Relaxed structures from a DFT study of Mg on Cd's site at the Cd core of the 30° Shockley partial in CdTe (F-43m)

They can include metastable forms and reference structures, such as a clean host or a free molecule. Learned potentials proposed many of the starting structures, and made any amorphous part.

The defect in the dipole's cell (Cd287MgTe288, charge +2), relaxed in r2SCAN:
576
Lattice="24.8616 -22.7179 1.0841 23.4425 22.7179 -1.3517 0 0 18.5481" pbc="T T T"
Cd 33.169 11.831 -0.652
Cd 17.093 11.779 -0.556
Te 27.874 7.076 -0.454
Cd 22.482 7.998 -0.453
Cd 30.533 8.041 -0.524
Te 22.474 10.842 -0.487
Te 30.507 10.868 -0.541
Cd 25.152 11.794 -0.482
Te 17.129 14.637 -0.55
Te 25.174 14.635 -0.451
Cd 19.823 15.567 -0.466
Cd 27.849 15.596 -0.488
Cd 27.945 4.246 -0.363
Te 19.895 18.418 -0.379
Te 27.905 18.435 -0.395
Cd 22.59 19.38 -0.351
Cd 25.493 0.462 -0.163
Cd 33.466 0.511 -0.147
Cd 31.09 -3.347 0.093
Te 36.623 -4.194 0.196
Te 17.763 -8.048 0.346
Cd 36.6 -7.077 0.315
Cd 14.978 -3.345 0.327
Cd 12.402 -7.163 0.62
Cd 39.337 -3.375 0.608
Te 12.364 -4.351 0.736
Te 9.72 -8.067 0.758
Cd 7.137 -3.319 0.891
Te 39.603 -0.498 0.92
Te 47.633 -0.494 0.889
Cd 44.976 0.468 0.936
Te 7.282 -0.476 1.066
Cd 4.629 0.505 1.107
Te 4.892 3.333 1.334
Cd 39.96 4.366 1.326
Cd 7.594 4.274 1.366
Te 7.661 7.117 1.446
Te 39.931 7.169 1.413
Cd 10.367 8.013 1.547
Cd 37.232 0.751 1.57
Te 13.127 3.203 1.636
Te 37.255 3.506 1.642
Cd 34.533 8.107 1.636
Cd 13.069 11.813 1.632
Te 15.765 7.071 1.723
Te 34.528 10.919 1.657
Cd 15.776 4.223 1.783
Te 31.892 7.103 1.791
Cd 18.452 8 1.813
Te 18.448 10.851 1.769
Te 26.496 10.854 1.835
Cd 21.132 11.787 1.829
Cd 29.166 11.813 1.784
Te 29.175 14.646 1.824
Te 21.238 3.292 1.918
Cd 31.927 4.282 1.869
Te 23.845 7.068 1.871
Cd 26.517 8.017 1.862
Te 21.164 14.635 1.852
Cd 23.847 15.586 1.871
Cd 26.599 19.405 1.936
Te 29.296 3.286 1.962
Cd 23.915 4.23 1.958
Te 23.918 18.43 1.96
Te 18.755 -0.493 2.099
Cd 13.641 0.386 2.127
Cd 21.427 0.461 2.106
Te 26.84 -0.495 2.168
Te 34.856 -0.501 2.183
Cd 29.496 0.46 2.159
Te 24.366 -4.258 2.361
Te 32.488 -4.26 2.427
Cd 18.992 -3.316 2.405
Cd 27.04 -3.328 2.354
Te 21.725 -19.419 2.518
Cd 24.41 -18.447 2.452
Te 24.478 -15.611 2.534
Cd 27.162 -14.659 2.509
Te 27.179 -11.817 2.521
Cd 29.862 -10.881 2.539
Te 21.778 -8.032 2.533
Te 29.848 -8.033 2.483
Cd 24.452 -7.095 2.472
Cd 32.535 -7.121 2.541
Cd 35.18 -3.367 2.478
Cd 19.175 -14.624 2.63
Te 35.247 -11.846 2.613
Cd 21.823 -10.864 2.568
Te 37.948 -8.035 2.648
Te 16.355 -4.299 2.607
Te 19.145 -11.803 2.673
Cd 16.417 -7.123 2.672
Cd 13.774 -10.9 2.853
Te 13.759 -8.082 2.917
Cd 40.648 -7.143 2.85
Te 40.706 -4.278 2.927
Cd 43.423 -3.362 3.025
Cd 8.402 -7.112 3.088
Cd 11.093 -3.298 3.074
Te 8.432 -4.282 3.196
Te 43.613 -0.513 3.239
Cd 40.997 0.512 3.247
Te 11.164 -0.48 3.266
Cd 8.56 0.568 3.381
Te 3.351 -0.472 3.451
Cd 0.682 0.476 3.484
Te 41.193 3.316 3.631
Te 8.956 3.365 3.689
Cd 38.592 8.096 3.748
Cd 11.708 4.24 3.864
Te 11.702 7.085 3.89
Te 35.902 7.2 3.945
Cd 35.856 4.403 3.975
Cd 14.4 7.997 4.034
Te 14.41 10.859 3.966
Cd 33.174 11.841 3.986
Te 17.214 3.307 4.117
Te 19.817 7.086 4.145
Cd 30.532 8.042 4.112
Te 30.513 10.871 4.096
Cd 17.098 11.784 4.085
Te 17.131 14.641 4.088
Cd 27.854 15.607 4.15
Te 33.28 3.316 4.195
Cd 19.891 4.25 4.229
Te 27.873 7.075 4.181
Cd 22.5 8.016 4.188
Te 22.481 10.857 4.151
Cd 25.159 11.804 4.156
Te 25.179 14.645 4.187
Cd 19.825 15.566 4.172
Te 27.914 18.446 4.246
Te 25.278 3.289 4.288
Cd 27.938 4.243 4.272
Te 19.894 18.416 4.258
Cd 22.588 19.376 4.284
Te 22.791 -0.482 4.447
Te 14.937 -0.507 4.546
Te 30.855 -0.509 4.492
Cd 17.554 0.507 4.468
Cd 25.46 0.458 4.463
Cd 33.471 0.51 4.492
Cd 28.423 -18.444 4.747
Te 20.339 -4.257 4.731
Te 28.411 -4.263 4.684
Cd 23.004 -3.311 4.668
Cd 31.091 -3.346 4.73
Te 25.733 -19.405 4.764
Cd 20.437 -18.438 4.848
Te 28.5 -15.603 4.824
Cd 25.834 -10.876 4.838
Te 25.804 -8.036 4.793
Cd 20.427 -7.091 4.849
Cd 28.482 -7.106 4.795
Te 36.622 -4.198 4.833
Te 20.475 -15.61 4.94
Cd 23.155 -14.653 4.857
Cd 31.193 -14.666 4.858
Te 23.154 -11.818 4.883
Te 31.217 -11.817 4.859
Cd 33.912 -10.903 4.935
Te 33.915 -8.037 4.867
Cd 15.029 -3.309 4.924
Cd 17.801 -10.868 5
Te 17.762 -8.044 4.991
Cd 36.597 -7.082 4.951
Te 15.126 -11.808 5.164
Cd 12.417 -7.145 5.244
Cd 39.335 -3.378 5.247
Te 12.414 -4.326 5.337
Te 9.734 -8.055 5.394
Cd 7.145 -3.299 5.526
Te 47.619 -0.497 5.515
Te 39.606 -0.503 5.563
Cd 44.966 0.469 5.567
Te 7.373 -0.462 5.749
Cd 12.473 0.389 5.68
Cd 4.699 0.492 5.787
Te 4.906 3.328 5.979
Cd 7.61 4.267 6.018
Cd 39.959 4.364 5.97
Te 7.668 7.11 6.101
Te 39.934 7.167 6.054
Cd 37.236 0.75 6.211
Te 13.022 3.197 6.17
Cd 10.38 7.989 6.236
Te 37.255 3.505 6.281
Cd 34.532 8.108 6.272
Te 34.53 10.921 6.293
Cd 13.064 11.818 6.272
Cd 15.734 4.122 6.389
Te 15.735 7 6.358
Te 31.891 7.103 6.428
Te 18.436 10.826 6.408
Cd 29.171 11.818 6.419
Cd 31.923 4.282 6.506
Te 23.854 7.074 6.511
Cd 18.413 7.969 6.452
Cd 26.525 8.023 6.5
Te 26.501 10.859 6.472
Cd 21.119 11.772 6.469
Te 21.156 14.622 6.491
Te 29.181 14.652 6.46
Cd 23.839 15.577 6.509
Te 21.253 3.296 6.564
Te 29.292 3.285 6.597
Cd 23.926 4.239 6.601
Te 23.907 18.422 6.598
Cd 26.587 19.393 6.572
Te 18.829 -0.498 6.803
Te 26.828 -0.493 6.793
Te 34.859 -0.501 6.822
Cd 21.486 0.47 6.783
Cd 29.486 0.459 6.791
Te 24.364 -4.258 6.99
Cd 27.037 -3.326 6.99
Cd 24.411 -18.446 7.087
Cd 27.159 -14.656 7.14
Te 29.848 -8.032 7.119
Cd 24.451 -7.095 7.107
Te 32.488 -4.258 7.064
Cd 35.181 -3.367 7.114
Cd 18.989 -3.334 7.052
Te 21.728 -19.42 7.159
Te 24.477 -15.61 7.17
Te 27.177 -11.815 7.157
Cd 21.824 -10.861 7.205
Cd 29.861 -10.879 7.17
Te 21.776 -8.03 7.167
Cd 32.535 -7.118 7.171
Cd 19.178 -14.626 7.268
Te 35.249 -11.862 7.266
Te 19.147 -11.805 7.31
Te 37.947 -8.032 7.286
Cd 16.413 -7.099 7.311
Te 16.34 -4.278 7.256
Cd 13.771 -10.881 7.492
Cd 40.648 -7.141 7.488
Te 13.754 -8.064 7.556
Te 40.708 -4.277 7.565
Cd 8.409 -7.103 7.723
Cd 43.425 -3.359 7.663
Cd 11.13 -3.347 7.676
Te 8.448 -4.272 7.829
Te 43.62 -0.512 7.88
Cd 41.002 0.511 7.888
Te 11.401 -0.565 8.053
Te 3.308 -0.481 8.063
Cd 0.649 0.483 8.108
Cd 8.713 0.495 8.102
Te 8.975 3.312 8.34
Te 41.196 3.315 8.275
Cd 38.59 8.096 8.385
Cd 11.74 4.089 8.534
Te 11.721 6.979 8.548
Cd 35.853 4.404 8.612
Te 35.9 7.2 8.581
Te 14.405 10.845 8.597
Cd 33.17 11.83 8.622
Cd 14.388 7.982 8.659
Te 30.508 10.867 8.734
Cd 17.093 11.779 8.718
Te 17.129 14.637 8.724
Te 17.153 3.273 8.757
Te 33.277 3.315 8.831
Te 19.8 7.054 8.775
Te 27.875 7.076 8.821
Cd 22.482 7.998 8.821
Cd 30.534 8.04 8.75
Te 22.474 10.842 8.787
Cd 25.152 11.794 8.792
Te 25.174 14.635 8.823
Cd 19.823 15.567 8.809
Cd 27.849 15.596 8.786
Te 25.288 3.29 8.928
Cd 19.847 4.209 8.858
Cd 27.946 4.245 8.912
Te 19.895 18.418 8.897
Te 27.905 18.435 8.879
Cd 22.59 19.38 8.924
Te 14.677 -0.599 9.025
Cd 17.362 0.453 9.035
Te 22.831 -0.489 9.106
Te 30.848 -0.51 9.125
Cd 25.493 0.462 9.111
Cd 33.464 0.509 9.126
Te 28.408 -4.263 9.319
Cd 23.014 -3.321 9.306
Te 25.727 -19.403 9.401
Cd 28.417 -18.439 9.376
Te 25.803 -8.035 9.43
Cd 28.483 -7.108 9.432
Te 20.35 -4.263 9.373
Cd 31.089 -3.348 9.367
Cd 20.44 -18.438 9.488
Te 28.491 -15.6 9.458
Cd 23.158 -14.653 9.496
Cd 31.178 -14.652 9.489
Te 23.155 -11.818 9.52
Te 31.213 -11.805 9.495
Cd 25.835 -10.875 9.477
Te 33.913 -8.022 9.503
Cd 20.429 -7.095 9.49
Te 36.623 -4.195 9.47
Te 20.477 -15.609 9.579
Cd 17.801 -10.87 9.635
Cd 33.906 -10.882 9.564
Te 17.763 -8.046 9.621
Cd 36.599 -7.078 9.589
Cd 14.978 -3.344 9.602
Te 15.124 -11.808 9.797
Cd 12.402 -7.164 9.895
Cd 39.336 -3.376 9.884
Te 9.721 -8.068 10.032
Te 12.364 -4.352 10.01
Cd 7.137 -3.319 10.165
Te 39.603 -0.499 10.2
Te 47.633 -0.494 10.164
Cd 44.976 0.468 10.211
Te 7.282 -0.477 10.34
Cd 4.629 0.505 10.382
Te 4.892 3.333 10.608
Cd 7.595 4.274 10.639
Cd 39.96 4.364 10.612
Te 7.661 7.117 10.72
Te 39.931 7.167 10.692
Cd 37.231 0.75 10.845
Cd 10.367 8.013 10.821
Te 13.127 3.203 10.91
Te 37.254 3.506 10.917
Cd 34.533 8.107 10.912
Te 34.528 10.919 10.932
Cd 13.069 11.813 10.906
Te 15.765 7.071 10.997
Te 18.448 10.85 11.043
Cd 15.776 4.223 11.057
Cd 31.928 4.282 11.147
Te 23.845 7.068 11.145
Te 31.892 7.103 11.067
Cd 18.452 8 11.087
Cd 26.517 8.017 11.136
Te 26.496 10.854 11.109
Cd 21.132 11.787 11.103
Cd 29.166 11.813 11.058
Te 21.164 14.635 11.127
Te 29.175 14.646 11.098
Cd 23.847 15.586 11.145
Te 21.238 3.292 11.192
Te 29.297 3.286 11.238
Cd 23.915 4.23 11.232
Te 23.918 18.43 11.235
Cd 26.599 19.405 11.21
Te 18.755 -0.493 11.373
Te 26.84 -0.495 11.443
Cd 13.641 0.386 11.402
Cd 21.427 0.461 11.38
Cd 29.496 0.46 11.434
Te 34.855 -0.501 11.456
Te 24.366 -4.258 11.635
Cd 27.04 -3.328 11.629
Cd 24.411 -18.447 11.73
Cd 24.452 -7.095 11.746
Te 32.487 -4.261 11.701
Cd 18.992 -3.316 11.68
Te 21.727 -19.42 11.801
Te 24.478 -15.611 11.81
Cd 27.162 -14.659 11.783
Te 27.178 -11.817 11.796
Cd 21.823 -10.864 11.842
Cd 29.862 -10.881 11.813
Te 21.778 -8.033 11.807
Te 29.848 -8.033 11.758
Cd 32.535 -7.121 11.815
Cd 35.179 -3.367 11.751
Cd 19.175 -14.625 11.905
Te 19.145 -11.804 11.947
Te 35.247 -11.846 11.888
Te 37.948 -8.036 11.922
Cd 16.417 -7.123 11.947
Te 16.355 -4.299 11.882
Cd 13.774 -10.9 12.133
Cd 40.648 -7.144 12.124
Te 13.759 -8.082 12.193
Te 40.707 -4.279 12.202
Cd 43.422 -3.359 12.3
Cd 11.093 -3.298 12.348
Cd 8.402 -7.112 12.362
Te 8.432 -4.283 12.47
Te 11.164 -0.48 12.541
Te 43.611 -0.511 12.513
Cd 40.997 0.522 12.523
Te 3.351 -0.472 12.725
Cd 8.56 0.568 12.654
Cd 0.682 0.475 12.758
Te 41.177 3.323 12.935
Te 8.956 3.365 12.963
Cd 38.6 8.088 13.036
Cd 11.708 4.241 13.137
Te 11.703 7.085 13.164
Te 35.904 7.201 13.22
Te 14.41 10.859 13.24
Cd 35.861 4.405 13.255
Cd 14.4 7.997 13.308
Cd 33.173 11.841 13.26
Te 17.214 3.307 13.391
Te 19.817 7.086 13.419
Cd 30.531 8.043 13.387
Te 22.481 10.857 13.425
Te 30.512 10.871 13.37
Cd 17.099 11.783 13.359
Cd 25.158 11.804 13.43
Te 17.131 14.64 13.362
Cd 19.825 15.568 13.446
Cd 27.854 15.607 13.424
Te 33.286 3.317 13.471
Cd 27.938 4.243 13.547
Cd 19.891 4.25 13.503
Te 27.873 7.075 13.456
Cd 22.5 8.016 13.462
Te 25.179 14.645 13.461
Te 19.893 18.418 13.533
Te 27.915 18.446 13.52
Te 25.278 3.288 13.562
Cd 22.588 19.377 13.558
Te 22.791 -0.483 13.721
Cd 17.554 0.507 13.742
Cd 25.46 0.458 13.737
Te 14.936 -0.507 13.821
Te 30.857 -0.508 13.766
Cd 33.473 0.511 13.766
Cd 23.004 -3.312 13.942
Te 25.736 -19.406 14.04
Cd 28.425 -18.444 14.022
Te 20.339 -4.259 14.005
Te 28.411 -4.262 13.958
Cd 31.092 -3.345 14.004
Cd 20.426 -18.44 14.124
Te 28.501 -15.603 14.098
Cd 23.152 -14.654 14.132
Cd 31.194 -14.666 14.132
Te 31.217 -11.817 14.134
Cd 25.833 -10.876 14.112
Te 25.803 -8.036 14.067
Te 33.915 -8.037 14.142
Cd 20.426 -7.092 14.123
Cd 28.482 -7.106 14.069
Te 36.621 -4.198 14.106
Te 20.472 -15.611 14.215
Te 23.153 -11.819 14.157
Cd 33.913 -10.903 14.209
Cd 36.597 -7.081 14.225
Cd 15.029 -3.308 14.199
Cd 17.801 -10.87 14.275
Te 17.761 -8.046 14.266
Te 15.127 -11.815 14.441
Cd 12.416 -7.144 14.519
Cd 39.334 -3.379 14.52
Te 12.413 -4.325 14.612
Te 9.734 -8.054 14.668
Cd 7.145 -3.299 14.8
Te 39.607 -0.504 14.836
Te 47.618 -0.497 14.789
Cd 44.965 0.471 14.841
Te 7.373 -0.462 15.022
Cd 12.473 0.39 14.954
Cd 4.699 0.492 15.061
Mg 39.939 4.343 15.248
Te 4.907 3.328 15.253
Cd 7.611 4.267 15.292
Te 39.932 7.113 15.33
Te 13.022 3.197 15.444
Te 7.669 7.111 15.375
Cd 37.242 0.757 15.488
Cd 10.381 7.99 15.51
Cd 34.532 8.108 15.546
Cd 13.065 11.819 15.546
Te 37.278 3.515 15.559
Te 15.735 7 15.632
Te 34.529 10.921 15.567
Cd 15.734 4.122 15.664
Te 31.891 7.104 15.702
Cd 18.413 7.969 15.726
Te 18.436 10.826 15.682
Te 26.501 10.859 15.746
Cd 21.119 11.772 15.742
Cd 29.17 11.818 15.693
Te 29.181 14.652 15.734
Te 21.252 3.296 15.838
Cd 31.923 4.282 15.78
Te 23.853 7.074 15.784
Cd 26.525 8.023 15.774
Te 21.157 14.622 15.764
Cd 23.839 15.578 15.783
Cd 26.588 19.393 15.846
Te 29.293 3.285 15.871
Cd 23.925 4.238 15.875
Te 23.907 18.422 15.872
Te 18.829 -0.499 16.077
Te 26.829 -0.494 16.067
Te 34.865 -0.495 16.096
Cd 21.486 0.47 16.057
Cd 29.486 0.459 16.065
Te 24.364 -4.26 16.264
Te 32.49 -4.255 16.337
Cd 18.989 -3.335 16.326
Cd 27.037 -3.326 16.264
Te 21.727 -19.418 16.432
Cd 24.41 -18.445 16.36
Te 24.477 -15.61 16.444
Cd 27.159 -14.655 16.414
Te 27.178 -11.814 16.431
Cd 29.861 -10.878 16.444
Te 21.775 -8.034 16.441
Te 29.849 -8.031 16.393
Cd 24.449 -7.097 16.381
Cd 32.536 -7.115 16.445
Cd 35.183 -3.363 16.388
Cd 19.162 -14.635 16.543
Te 35.25 -11.862 16.54
Cd 21.819 -10.867 16.479
Te 16.34 -4.279 16.53
Te 19.143 -11.814 16.584
Te 37.947 -8.032 16.56
Cd 16.413 -7.1 16.585
Cd 13.771 -10.883 16.765
Te 13.754 -8.065 16.829
Cd 40.648 -7.142 16.762
Te 40.708 -4.277 16.838
Cd 43.423 -3.356 16.936
Cd 8.409 -7.103 16.997
Cd 11.13 -3.347 16.95
Te 8.447 -4.272 17.103
Te 43.617 -0.508 17.154
Cd 41.002 0.523 17.161
Te 11.4 -0.564 17.328
Te 3.308 -0.481 17.337
Cd 0.649 0.483 17.381
Cd 8.713 0.495 17.376
Te 41.174 3.333 17.516
Te 8.976 3.312 17.614
Cd 38.596 8.09 17.646
Cd 11.74 4.089 17.808
Te 11.721 6.979 17.822
Cd 35.856 4.407 17.886
Te 35.902 7.202 17.854
Cd 14.388 7.982 17.933
Te 14.405 10.845 17.871
Te 17.153 3.272 18.031
Te 19.8 7.054 18.049
Te 33.28 3.317 18.104
Cd 19.846 4.209 18.132
Te 25.287 3.29 18.202
Te 14.677 -0.6 18.299
Cd 17.361 0.452 18.309
Te 22.831 -0.489 18.38
Te 30.85 -0.509 18.399
Te 20.35 -4.264 18.647
Te 28.409 -4.263 18.593
Cd 23.014 -3.322 18.58
Te 25.728 -19.403 18.674
Cd 28.417 -18.439 18.65
Te 28.492 -15.599 18.731
Te 25.803 -8.035 18.703
Cd 28.483 -7.107 18.706
Cd 20.429 -18.439 18.758
Cd 23.156 -14.653 18.769
Cd 31.178 -14.651 18.763
Te 23.155 -11.818 18.794
Te 31.213 -11.805 18.768
Cd 25.834 -10.875 18.751
Cd 33.906 -10.882 18.838
Te 33.914 -8.021 18.776
Cd 20.429 -7.096 18.763
Te 20.475 -15.609 18.852
Cd 17.8 -10.872 18.908
Te 15.125 -11.814 19.068
